Relaxed surfaces of Hg3Te8Na16 (R-3m)

Miller indices refer to the conventional cell with roughly a = 5.2 Å, c = 110.3 Å. A slab's termination, or an adsorbate's site, needn't be the most stable one. Unless it was free, the lattice is the bulk crystal's, which may come from another functional.

A (0001) slab (3 Hg, 16 Na and 8 Te atoms), relaxed in r2SCAN+rVV10 with the first 20 atoms held:
27
Lattice="5.1324 0 0 -2.5662 4.4448 0 0 0 49.7148" pbc="T T F"
Te 2.566 1.482 11.84
Na 0 2.963 12.863
Na 2.566 1.482 14.995
Te 0 2.963 16.013
Na 0 0 17.056
Na 0 2.963 19.148
Te 0 0 20.188
Na 2.566 1.482 21.227
Na 0 0 23.321
Te 2.566 1.482 24.36
Na 0 2.963 25.4
Na 2.566 1.482 27.493
Te 0 2.963 28.533
Na 0 0 29.572
Na 0 2.963 31.666
Te 0 0 32.705
Na 2.566 1.482 33.745
Na 0 0 35.837
Te 2.566 1.482 36.88
Na 0 2.963 37.898
Hg 0 2.963 6.69
Hg 0 0 7.661
Hg 2.566 1.482 8.421
Na 0 0 10.795
Na 2.566 1.482 39.989
Te 0 2.963 41.066
Na 0 0 41.939
